Relaxed structures: CsMgAgS2

In CsMgAgS2, every S atom was replaced by O, Se or Te. Each began in the structure of CsMgAgS2, and the atoms and the lattice relaxed within its symmetry.

CsMgAgS2 (Cmme), relaxed in optPBE-vdW (VASP):
{"group": "Cmme", "cell": {"a": 6.285, "b": 14.271, "c": 6.258}, "sites": [["Ag", "4c", 0, 0, 0], ["Cs", "4g", 0, 0.25, 0.7711], ["Mg", "4b", 0.25, 0, 0.5], ["S", "8m", 0, 0.1035, 0.3023]]}

CsMgAgS2 (Cmme), relaxed in r2SCAN+D3(BJ) (our DFT code):
{"group": "Cmme", "cell": {"a": 6.162, "b": 14.098, "c": 6.163}, "sites": [["Ag", "4c", 0, 0, 0], ["Cs", "4g", 0, 0.25, 0.2279], ["Mg", "4b", 0.25, 0, 0.5], ["S", "8m", 0, 0.1045, 0.6993]]}

CsMgAgO2 (Cmme), relaxed in PBEsol (our DFT code):
{"group": "Cmme", "cell": {"a": 5.567, "b": 12.443, "c": 5.436}, "sites": [["Ag", "4c", 0, 0, 0], ["Cs", "4g", 0, 0.25, 0.7373], ["Mg", "4b", 0.25, 0, 0.5], ["O", "8m", 0, 0.0869, 0.326]]}

CsMgAgO2 (Cmme), relaxed in optPBE-vdW (VASP):
{"group": "Cmme", "cell": {"a": 5.621, "b": 12.705, "c": 5.584}, "sites": [["Ag", "4c", 0, 0, 0], ["Cs", "4g", 0, 0.25, 0.7392], ["Mg", "4b", 0.25, 0, 0.5], ["O", "8m", 0, 0.085, 0.3282]]}

CsMgAgO2 (Cmme), relaxed in r2SCAN+D3(BJ) (our DFT code):
{"group": "Cmme", "cell": {"a": 5.513, "b": 12.448, "c": 5.5}, "sites": [["Ag", "4c", 0, 0, 0], ["Cs", "4g", 0, 0.25, 0.7411], ["Mg", "4b", 0.25, 0, 0.5], ["O", "8m", 0, 0.086, 0.3271]]}

CsMgAgSe2 (Cmme), relaxed in r2SCAN (our DFT code):
{"group": "Cmme", "cell": {"a": 6.411, "b": 14.739, "c": 6.466}, "sites": [["Ag", "4c", 0, 0, 0], ["Cs", "4g", 0, 0.25, 0.2278], ["Mg", "4b", 0.25, 0, 0.5], ["Se", "8m", 0, 0.1066, 0.7027]]}

CsMgAgSe2 (Cmme), relaxed in optPBE-vdW (VASP):
{"group": "Cmme", "cell": {"a": 6.481, "b": 14.747, "c": 6.514}, "sites": [["Ag", "4c", 0, 0, 0], ["Cs", "4g", 0, 0.25, 0.2247], ["Mg", "4b", 0.25, 0, 0.5], ["Se", "8m", 0, 0.1082, 0.701]]}

CsMgAgSe2 (Cmme), relaxed in r2SCAN+D3(BJ) (our DFT code):
{"group": "Cmme", "cell": {"a": 6.34, "b": 14.573, "c": 6.388}, "sites": [["Ag", "4c", 0, 0, 0], ["Cs", "4g", 0, 0.25, 0.2235], ["Mg", "4b", 0.25, 0, 0.5], ["Se", "8m", 0, 0.1089, 0.7025]]}

CsMgAgTe2 (Cmme), relaxed in PBEsol (our DFT code):
{"group": "Cmme", "cell": {"a": 6.677, "b": 15.395, "c": 6.744}, "sites": [["Ag", "4c", 0, 0, 0], ["Cs", "4g", 0, 0.25, 0.2277], ["Mg", "4b", 0.25, 0, 0.5], ["Te", "8m", 0, 0.1142, 0.7136]]}

CsMgAgTe2 (Cmme), relaxed in optPBE-vdW (VASP):
{"group": "Cmme", "cell": {"a": 6.831, "b": 15.633, "c": 6.963}, "sites": [["Ag", "4c", 0, 0, 0], ["Cs", "4g", 0, 0.25, 0.2245], ["Mg", "4b", 0.25, 0, 0.5], ["Te", "8m", 0, 0.1119, 0.7098]]}

CsMgAgTe2 (Cmme), relaxed in r2SCAN+D3(BJ) (our DFT code):
{"group": "Cmme", "cell": {"a": 6.676, "b": 15.531, "c": 6.824}, "sites": [["Ag", "4c", 0, 0, 0], ["Cs", "4g", 0, 0.25, 0.2247], ["Mg", "4b", 0.25, 0, 0.5], ["Te", "8m", 0, 0.1124, 0.7114]]}

CsMgAgSe2 (Cmme), held on the lattice of CsMgAgS2, relaxed in r2SCAN (our DFT code):
{"group": "Cmme", "cell": {"a": 6.226, "b": 14.261, "c": 6.231}, "sites": [["Ag", "4c", 0, 0, 0], ["Cs", "4g", 0, 0.25, 0.2171], ["Mg", "4b", 0.25, 0, 0.5], ["Se", "8m", 0, 0.1131, 0.7018]]}

CsMgAgSe2 (Cmme), held on the lattice of CsMgAgS2, relaxed in PBEsol (our DFT code):
{"group": "Cmme", "cell": {"a": 6.194, "b": 14.073, "c": 6.069}, "sites": [["Ag", "4c", 0, 0, 0], ["Cs", "4g", 0, 0.25, 0.7834], ["Mg", "4b", 0.25, 0, 0.5], ["Se", "8m", 0, 0.1168, 0.2967]]}

CsMgAgSe2 (Cmme), held on the lattice of CsMgAgS2, relaxed in optPBE-vdW (VASP):
{"group": "Cmme", "cell": {"a": 6.285, "b": 14.273, "c": 6.258}, "sites": [["Ag", "4c", 0, 0, 0], ["Cs", "4g", 0, 0.25, 0.7851], ["Mg", "4b", 0.25, 0, 0.5], ["Se", "8m", 0, 0.1147, 0.3]]}

CsMgAgSe2 (Cmme), held on the lattice of CsMgAgS2, relaxed in r2SCAN+D3(BJ) (our DFT code):
{"group": "Cmme", "cell": {"a": 6.162, "b": 14.1, "c": 6.162}, "sites": [["Ag", "4c", 0, 0, 0], ["Cs", "4g", 0, 0.25, 0.2145], ["Mg", "4b", 0.25, 0, 0.5], ["Se", "8m", 0, 0.115, 0.7014]]}
